Relaxed structures: WGe2 on CdS(10-10)

The contact is strained to fit the semiconductor's face, in one or more orientations, and the learned potential PET-MAD chose the terminations. DFT then relaxed each cell, with the semiconductor's middle held.

A periodic cell with two interfaces (Cd56Ge80S57W40), relaxed in r2SCAN:
233
Lattice="0 6.7775 0 -16.6814 0 0 -6.8325 1.8577 42.869" pbc="T T T"
S -16.681 0.837 0.602
S -12.511 0.837 0.602
S -8.341 0.837 0.602
S -4.17 0.837 0.602
Cd -16.681 3.392 0.602
Cd -12.511 3.392 0.602
Cd -8.341 3.392 0.602
Cd -4.17 3.392 0.602
S -16.681 4.226 3.01
S -12.511 4.226 3.01
S -8.341 4.226 3.01
S -4.17 4.226 3.01
Cd -16.681 6.781 3.01
Cd -12.511 6.781 3.01
Cd -8.341 6.781 3.01
Cd -4.17 6.781 3.01
S -14.596 0.837 4.214
S -10.426 0.837 4.214
S -6.255 0.837 4.214
S -2.085 0.837 4.214
Cd -14.596 3.392 4.214
Cd -10.426 3.392 4.214
Cd -6.255 3.392 4.214
Cd -2.085 3.392 4.214
S -14.655 4.243 6.617
S -10.442 4.242 6.571
S -6.239 4.242 6.571
S -2.024 4.243 6.617
Cd -10.429 6.783 6.603
Cd -6.253 6.783 6.602
Cd -14.644 6.807 6.651
Cd -2.035 6.807 6.651
Cd -12.536 3.392 7.713
Cd -8.341 3.369 7.67
Cd -4.143 3.392 7.713
S -12.505 0.845 7.805
S -8.341 0.833 7.805
S -4.175 0.845 7.802
Cd -16.68 3.404 7.93
S -16.68 0.835 8.005
S -8.342 4.244 10.021
S -12.461 4.241 10.082
S -4.22 4.241 10.081
Cd -12.438 6.771 10.197
Cd -8.341 6.76 10.2
Cd -4.242 6.771 10.194
S -16.679 4.227 10.367
Cd -16.68 6.795 10.479
Cd -10.386 3.455 11.305
Cd -6.295 3.455 11.302
S -10.351 0.847 11.508
S -6.33 0.847 11.503
S -14.404 0.854 11.524
S -2.275 0.856 11.517
Cd -14.477 3.462 11.499
Cd -2.202 3.463 11.497
Ge -10.025 4.122 13.809
Ge -6.659 4.115 13.807
Ge -13.51 0.681 13.949
Ge -10.072 0.671 13.899
Ge -6.61 0.673 13.895
Ge -3.176 0.681 13.944
Ge -13.338 4.08 13.855
Ge -3.348 4.078 13.852
Ge -16.69 0.678 13.982
Ge -16.685 4.067 14.011
W -8.341 5.774 15.215
W -11.725 2.333 15.273
W -8.343 2.324 15.255
W -4.965 2.337 15.268
W -18.342 2.397 15.348
W -15.027 2.396 15.349
W -18.351 5.734 15.342
W -15.017 5.734 15.342
W -11.704 5.765 15.255
W -4.983 5.764 15.253
Ge -13.349 4.059 16.548
Ge -10.028 4.054 16.466
Ge -6.66 4.054 16.466
Ge -3.339 4.059 16.546
Ge -16.683 4.067 16.625
Ge -13.348 7.448 16.596
Ge -10.014 7.439 16.559
Ge -6.675 7.441 16.556
Ge -16.683 7.455 16.594
Ge -3.338 7.45 16.59
Ge -8.344 5.73 17.949
Ge -18.359 2.367 18.017
Ge -15.004 2.367 18.02
Ge -11.673 2.37 17.977
Ge -8.346 2.376 17.953
Ge -5.015 2.37 17.973
Ge -18.363 5.749 18.014
Ge -15.004 5.748 18.019
Ge -11.673 5.739 17.977
Ge -5.017 5.739 17.969
W -16.681 4.06 19.337
W -13.338 4.062 19.314
W -10.009 4.059 19.292
W -6.679 4.059 19.29
W -3.349 4.058 19.311
W -16.682 7.444 19.322
W -13.335 7.44 19.311
W -10.005 7.439 19.286
W -6.683 7.441 19.284
W -3.353 7.445 19.307
Ge -18.353 2.363 20.644
Ge -15.008 2.362 20.649
Ge -11.672 2.361 20.627
Ge -8.347 2.36 20.611
Ge -5.018 2.361 20.62
Ge -18.355 5.752 20.644
Ge -11.672 5.751 20.639
Ge -8.348 5.75 20.617
Ge -5.018 5.751 20.621
Ge -15.006 5.751 20.658
Ge -13.342 4.049 22.091
Ge -20.023 4.055 22.073
Ge -16.682 4.057 22.097
Ge -10.01 4.05 22.076
Ge -6.681 4.056 22.066
Ge -20.023 7.45 22.073
Ge -16.682 7.445 22.092
Ge -6.68 7.448 22.068
Ge -13.343 7.452 22.093
Ge -10.008 7.452 22.077
W -18.348 2.361 23.383
W -15.035 2.365 23.39
W -11.674 2.361 23.366
W -8.333 2.367 23.363
W -5.015 2.365 23.374
W -11.678 5.749 23.399
W -18.339 5.751 23.394
W -15.014 5.753 23.421
W -8.345 5.751 23.384
W -5.006 5.752 23.379
Ge -20.011 4.056 24.701
Ge -16.661 4.065 24.746
Ge -13.34 4.076 24.731
Ge -10.014 4.086 24.729
Ge -6.709 4.08 24.713
Ge -16.662 7.437 24.742
Ge -13.342 7.419 24.732
Ge -10.012 7.412 24.725
Ge -6.708 7.43 24.711
Ge -20.01 7.455 24.699
Ge -11.667 2.356 26.11
Ge -8.304 2.372 26.145
Ge -5.013 2.381 26.105
Ge -18.349 5.755 26.135
Ge -5.002 5.761 26.132
Ge -18.349 2.373 26.164
Ge -15.052 2.357 26.181
Ge -15.045 5.748 26.279
Ge -11.646 5.75 26.329
Ge -8.352 5.752 26.323
W -13.349 3.948 27.38
W -10.02 3.918 27.411
W -20.001 4.036 27.381
W -6.647 4.029 27.417
W -20.016 7.491 27.354
W -13.349 7.538 27.382
W -6.641 7.485 27.396
W -10.003 7.574 27.389
W -16.723 4.045 27.512
W -16.738 7.456 27.48
Ge -4.906 5.751 28.746
Ge -4.948 2.379 28.754
Ge -18.542 5.783 28.81
Ge -18.394 2.391 28.905
Ge -15.157 2.386 28.904
Ge -11.622 2.354 28.857
Ge -8.099 2.382 28.915
S -13.37 5.73 29.04
Ge -15.704 5.779 29.215
Ge -7.613 5.769 29.232
Ge -10.084 5.759 29.255
S -19.238 6.01 31.235
Cd -19.286 1.855 31.349
Cd -7.081 1.95 31.353
Cd -11.147 1.996 31.39
S -10.893 6.095 31.422
Cd -15.239 2.018 31.477
S -6.864 6.092 31.506
S -15.397 6.136 31.556
S -21.491 2.61 32.477
Cd -21.357 5.154 32.469
Cd -13.142 5.249 32.471
S -17.33 2.672 32.795
S -13.17 2.735 32.764
S -9.083 2.7 32.76
Cd -17.4 5.191 32.793
Cd -8.905 5.223 32.782
Cd -21.456 1.834 34.926
S -21.414 6.042 34.901
S -13.09 6.078 34.943
Cd -13.11 1.842 35.12
Cd -8.938 1.866 35.132
S -17.29 6.076 35.147
S -8.91 6.095 35.143
Cd -17.295 1.844 35.167
S -6.8 2.685 36.238
Cd -6.772 5.243 36.241
Cd -15.135 5.258 36.239
Cd -11.05 5.259 36.245
S -19.435 2.678 36.25
S -15.19 2.708 36.287
S -11.034 2.712 36.289
Cd -19.409 5.228 36.264
Cd -19.344 1.861 38.655
Cd -15.173 1.861 38.655
Cd -11.003 1.861 38.655
Cd -6.833 1.861 38.655
S -19.344 6.084 38.655
S -15.173 6.084 38.655
S -11.003 6.084 38.655
S -6.833 6.084 38.655
S -21.429 2.695 39.859
S -17.258 2.695 39.859
S -13.088 2.695 39.859
S -8.918 2.695 39.859
Cd -21.429 5.25 39.859
Cd -17.258 5.25 39.859
Cd -13.088 5.25 39.859
Cd -8.918 5.25 39.859
Cd -21.429 1.861 42.267
Cd -17.258 1.861 42.267
Cd -13.088 1.861 42.267
Cd -8.918 1.861 42.267
S -21.429 6.084 42.267
S -17.258 6.084 42.267
S -13.088 6.084 42.267
S -8.918 6.084 42.267

A periodic cell with two interfaces (Cd28Ge36S28W18), relaxed in r2SCAN:
110
Lattice="4.1703 6.7775 0 -4.1703 6.7775 0 -2.0795 -3.4128 39.7332" pbc="T T T"
S 0 0.837 0.602
Cd 0 3.392 0.602
S 0 7.615 0.602
Cd 0 10.169 0.602
Cd 0 0.003 3.01
S 0 4.226 3.01
Cd 0 6.781 3.01
S 0 11.004 3.01
Cd -2.085 3.392 4.214
Cd 2.085 3.392 4.214
S -2.085 7.615 4.214
S 2.085 7.615 4.214
S -2.083 4.233 6.588
S 2.087 4.236 6.602
Cd -2.084 6.783 6.619
Cd 2.087 6.788 6.633
Cd 0.002 3.376 7.762
Cd 0.002 10.153 7.762
S 0.008 0.829 7.854
S -0.005 7.607 7.854
S -0.138 4.229 10.134
S 0.145 11.007 10.134
Cd -4.032 6.782 10.275
Cd -0.133 6.782 10.276
Cd 2.089 3.81 11.227
S -2.082 7.996 11.448
Cd -2.082 3.192 11.508
S 2.088 7.111 11.539
Ge 0.751 4.052 13.829
Ge -0.744 10.829 13.828
Ge -3.387 6.231 13.906
Ge -0.777 6.231 13.906
Ge -0.727 1.818 13.967
W 2.089 6.361 14.004
W -2.082 8.504 14.002
Ge 0.733 8.596 13.967
W -2.082 4.022 14.206
Ge -0.71 -0.478 16.245
Ge 0.717 6.3 16.245
Ge 0.725 1.781 16.265
Ge -3.473 4.041 16.33
Ge -0.69 4.041 16.33
W 2.089 4.039 16.326
Ge -0.718 8.559 16.265
W -2.082 1.764 16.402
W -2.082 6.323 16.389
Ge -0.724 1.776 18.685
W -2.082 4.043 18.681
Ge 0.735 4.043 18.679
Ge -3.44 6.305 18.683
Ge -0.723 6.305 18.683
W 2.089 6.286 18.71
W -2.082 8.573 18.708
Ge 0.731 8.554 18.685
Ge -0.728 10.82 18.679
Ge -0.723 -0.474 21.037
W -2.082 1.795 21.012
Ge 0.731 1.776 21.035
Ge -3.435 4.042 21.041
Ge -0.728 4.042 21.041
W 2.089 4.042 21.039
W -2.082 6.285 21.01
Ge 0.73 6.304 21.037
Ge -0.724 8.553 21.035
W -2.082 -0.456 23.331
W -2.081 8.539 23.319
Ge -4.861 4.039 23.391
W -2.082 4.037 23.395
Ge 0.697 4.039 23.391
Ge -3.445 1.78 23.456
Ge -0.718 1.78 23.456
Ge -3.454 6.298 23.475
Ge -0.709 6.298 23.474
W 2.089 4.02 25.516
W -2.082 1.723 25.72
W -2.082 6.358 25.715
Ge -0.776 -0.55 25.814
Ge 0.734 1.815 25.755
Ge 0.783 6.228 25.814
Ge -0.727 8.593 25.754
Ge -3.418 4.049 25.896
Ge -0.745 4.049 25.895
S -2.081 7.104 28.183
Cd -2.082 9.961 28.214
S -2.081 1.198 28.275
Cd -2.082 3.786 28.497
Cd -0.128 -0.011 29.45
Cd 0.136 6.767 29.45
S -4.306 4.213 29.592
S 0.143 4.213 29.591
S -0.002 0.81 31.874
S 0.012 7.588 31.874
Cd -4.166 3.358 31.965
Cd 0.005 3.358 31.965
Cd -2.08 -0.015 33.111
S -2.081 4.215 33.13
S 2.09 4.212 33.143
Cd -2.08 6.768 33.097
S -2.079 0.813 35.52
Cd -2.08 3.368 35.52
Cd 2.091 3.368 35.52
S -2.079 7.591 35.52
Cd 0.006 -0.021 36.723
S -4.165 4.202 36.723
S 0.006 4.202 36.723
Cd 0.006 6.757 36.723
S -4.165 0.813 39.131
S 0.006 0.813 39.131
Cd -4.165 3.368 39.131
Cd 0.006 3.368 39.131

A periodic cell with two interfaces (Cd29Ge37S31W18), relaxed in r2SCAN:
115
Lattice="4.1703 6.7775 0 -4.1703 6.7775 0 -1.5193 0.4899 42.0234" pbc="T T T"
S 0 0.837 0.602
Cd 0 3.392 0.602
S 0 7.615 0.602
Cd 0 10.169 0.602
S 0 4.226 3.01
Cd -4.17 6.781 3.01
Cd 0 6.781 3.01
S 0 11.004 3.01
Cd -2.085 3.392 4.214
S -2.085 7.615 4.214
S 2.085 7.615 4.214
Cd -2.085 10.169 4.214
Cd 2.115 6.689 6.558
Cd -2.045 6.754 6.605
S -2.088 4.208 6.653
S 2.078 4.16 6.667
S 0 0.86 7.669
S 0.071 7.592 7.723
Cd -0.022 3.403 7.94
Cd 0.005 10.136 7.902
Cd -4.071 6.69 9.988
Cd 0.132 6.75 10.112
S -0.014 10.961 10.32
S -0.087 4.236 10.377
S -1.999 7.88 10.844
S 2.252 7.566 11.335
Cd -2.121 3.348 11.695
Cd -2.154 10.357 11.776
Cd -2.365 6.844 13.056
Ge 2.233 6.065 13.244
S 0.657 2.309 13.831
S -3.206 4.587 13.763
S 0.165 6.877 13.894
Ge 3.323 6.747 15.557
Ge 1.989 4.623 16.114
W 0.584 2.304 16.202
W 0.385 6.797 16.233
Ge 1.991 8.999 16.195
Ge -0.877 9.086 16.207
W 0.678 11.25 16.187
Ge -0.889 4.467 16.272
Ge -2.22 6.826 16.289
Ge -0.171 1.133 18.479
Ge 1.21 3.378 18.539
Ge -2.995 5.635 18.52
W 2.594 5.645 18.532
Ge 1.221 7.884 18.518
Ge -0.149 10.173 18.534
W -1.571 3.379 18.614
Ge -0.176 5.655 18.577
W -1.557 7.911 18.613
Ge -0.882 4.495 20.942
Ge -2.248 6.795 20.916
W 0.532 6.775 20.937
W -3.647 9.032 20.924
Ge -0.877 9.018 20.93
Ge 1.927 9.049 20.929
Ge -2.237 11.319 20.909
W 0.513 11.298 20.926
Ge -0.878 13.539 20.914
W -1.568 3.392 23.272
Ge -2.967 5.63 23.28
Ge -0.153 5.664 23.296
Ge -4.334 7.926 23.293
W -1.559 7.905 23.275
Ge 1.217 7.886 23.294
Ge -2.966 10.152 23.293
Ge -0.156 10.187 23.282
W -1.551 12.428 23.268
Ge -2.263 6.784 25.638
W 0.56 6.763 25.599
Ge -0.856 9.032 25.632
W -3.676 9.052 25.601
W 0.517 11.292 25.609
Ge -0.884 4.5 25.696
Ge 1.917 9.039 25.71
Ge -2.233 11.304 25.701
Ge -0.87 13.552 25.715
W -1.548 7.885 27.801
W -1.57 3.455 28.032
Ge -0.159 5.696 27.997
W -1.552 12.37 28.027
Ge -3.001 5.678 28.057
Ge 1.165 7.852 28.127
Ge -4.274 7.999 28.144
Ge -2.879 10.086 28.051
Ge -0.117 10.142 28.068
S -1.505 4.227 30.436
Cd -1.486 7.123 30.497
S -1.552 11.742 30.543
Cd 2.633 7.53 30.746
Cd 0.657 3.791 31.748
Cd 0.47 10.668 31.744
S -3.504 8.025 31.873
S 0.468 8.114 31.878
S 0.569 4.68 34.15
S -3.611 4.684 34.171
Cd 0.567 7.231 34.248
Cd -3.611 7.23 34.269
S -1.525 1.323 35.418
Cd -1.516 3.876 35.399
S -1.518 8.094 35.421
Cd -1.526 10.647 35.409
S -1.519 4.716 37.81
Cd -1.519 7.27 37.81
Cd 2.651 7.27 37.81
S -1.519 11.493 37.81
Cd 0.566 3.882 39.014
S -3.604 8.105 39.014
S 0.566 8.105 39.014
Cd 0.566 10.659 39.014
S -3.604 4.716 41.421
S 0.566 4.716 41.421
Cd -3.605 7.27 41.421
Cd 0.566 7.27 41.421

A periodic cell with two interfaces (Cd43Ge54S46W25), relaxed in r2SCAN:
168
Lattice="0 6.7775 0 -12.511 0 0 -4.3621 1.6214 42.2828" pbc="T T T"
S -12.511 0.837 0.602
S -8.341 0.837 0.602
S -4.17 0.837 0.602
Cd -12.511 3.392 0.602
Cd -8.341 3.392 0.602
Cd -4.17 3.392 0.602
S -12.511 4.226 3.01
S -8.341 4.226 3.01
S -4.17 4.226 3.01
Cd -12.511 6.781 3.01
Cd -8.341 6.781 3.01
Cd -4.17 6.781 3.01
S -10.426 0.837 4.214
S -6.255 0.837 4.214
S -2.085 0.837 4.214
Cd -10.426 3.392 4.214
Cd -6.255 3.392 4.214
Cd -2.085 3.392 4.214
S -10.475 4.234 6.6
S -6.241 4.222 6.612
S -2.084 4.231 6.628
Cd -10.518 6.782 6.617
Cd -6.206 6.769 6.608
Cd -2.088 6.8 6.657
S -8.358 0.849 7.649
Cd -8.369 3.39 7.739
Cd -4.168 3.384 7.827
S -12.532 0.827 7.922
S -4.181 0.828 7.878
Cd -12.517 3.382 7.851
Cd -8.374 6.773 9.995
S -8.398 4.208 10.124
S -12.484 4.232 10.273
S -4.189 4.219 10.254
Cd -4.197 6.803 10.342
Cd -12.575 6.809 10.408
Cd -2.068 3.162 11.124
Cd -6.329 3.23 11.236
S -6.412 0.73 11.461
S -10.328 0.76 11.47
Cd -10.395 3.302 11.484
S -2.155 0.765 11.59
Cd -8.424 7.207 13.293
S -8.35 4.045 13.561
Ge -5.852 3.967 13.946
Ge -11.249 3.928 14.123
S -13.591 3.933 14.333
S -13.177 7.324 14.663
Ge -6.181 2.087 15.606
Ge -6.179 5.822 15.593
Ge -10.201 2.285 15.746
Ge -10.207 5.586 15.739
Ge -3.949 7.34 15.689
W -1.889 2.171 15.847
Ge -3.859 3.939 15.798
W -1.891 5.707 15.849
W -8.135 3.934 15.905
W -8.273 7.328 16.045
Ge -12.507 2.236 17.65
Ge -12.501 5.641 17.633
Ge -6.296 3.944 17.804
W -4.273 5.651 17.845
W -4.275 2.232 17.856
Ge -8.449 2.285 17.932
Ge -2.14 3.938 17.853
Ge -8.446 5.592 17.926
W -10.461 7.331 17.944
Ge -6.351 7.332 17.915
Ge -2.171 7.327 17.887
W -10.471 3.942 17.964
Ge -10.962 2.244 19.946
Ge -4.687 3.945 19.944
Ge -10.967 5.635 19.948
W -6.732 2.245 20.036
Ge -2.545 2.249 19.984
W -12.997 3.935 19.984
W -6.729 5.643 20.021
Ge -2.543 5.631 19.977
W -13.003 7.33 19.981
Ge -4.663 7.33 19.98
Ge -8.809 3.942 20.058
Ge -8.814 7.331 20.053
Ge -13.37 5.636 22.044
Ge -13.37 2.23 22.051
W -9.198 2.26 22.145
Ge -4.984 2.25 22.119
Ge -7.118 3.945 22.102
W -2.923 3.94 22.053
W -9.179 5.629 22.122
Ge -4.99 5.63 22.136
Ge -11.262 7.322 22.111
Ge -7.111 7.336 22.094
W -2.922 7.319 22.075
Ge -11.255 3.937 22.153
Ge -9.59 7.331 24.148
Ge -3.323 2.235 24.168
Ge -13.744 3.942 24.185
W -5.371 3.938 24.208
W -11.643 5.633 24.207
Ge -3.325 5.623 24.181
W -11.657 2.231 24.291
Ge -7.478 2.293 24.277
Ge -9.617 3.95 24.267
Ge -7.472 5.639 24.26
Ge -13.67 7.296 24.27
W -5.405 7.378 24.262
W -14.089 2.208 26.17
W -14.127 5.58 26.209
Ge -5.709 5.596 26.249
Ge -5.777 2.319 26.32
Ge -12.142 3.97 26.276
W -7.941 3.994 26.297
Ge -9.922 5.852 26.322
Ge -3.596 7.246 26.33
W -7.833 7.347 26.28
Ge -9.916 2.068 26.358
Ge -3.581 3.869 26.486
Ge -12.2 7.215 26.762
S -10.117 3.945 27.828
Ge -7.356 2.329 28.306
Ge -7.001 5.851 28.322
W -4.107 5.667 28.383
Ge -3.04 1.28 28.607
Ge -13.372 2.516 28.612
Ge -14.157 4.886 28.728
Ge -4.848 3.203 28.781
S -8.482 5.85 30.615
Cd -8.395 1.619 30.749
S -12.836 5.728 30.688
Cd -12.686 1.496 30.884
S -4.363 5.944 30.886
Cd -4.349 1.686 31.288
Cd -10.601 4.951 31.787
S -10.54 2.392 31.927
Cd -6.527 5.129 32.031
S -14.698 2.504 32.236
S -6.494 2.566 32.201
Cd -14.803 5.061 32.163
S -10.628 5.81 34.264
Cd -10.592 1.592 34.362
S -14.782 5.88 34.549
S -6.471 5.883 34.467
Cd -14.754 1.649 34.612
Cd -6.489 1.647 34.573
Cd -8.594 5.049 35.636
S -12.611 2.468 35.67
S -8.596 2.486 35.677
S -4.376 2.487 35.695
Cd -12.637 5.026 35.651
Cd -4.392 5.034 35.673
Cd -12.703 1.624 38.069
Cd -8.532 1.624 38.069
Cd -4.362 1.624 38.069
S -12.703 5.847 38.069
S -8.532 5.847 38.069
S -4.362 5.847 38.069
S -14.788 2.459 39.273
S -10.618 2.459 39.273
S -6.447 2.459 39.273
Cd -14.788 5.013 39.273
Cd -10.618 5.013 39.273
Cd -6.447 5.013 39.273
Cd -14.788 1.624 41.681
Cd -10.618 1.624 41.681
Cd -6.447 1.624 41.681
S -14.788 5.847 41.681
S -10.618 5.847 41.681
S -6.447 5.847 41.681
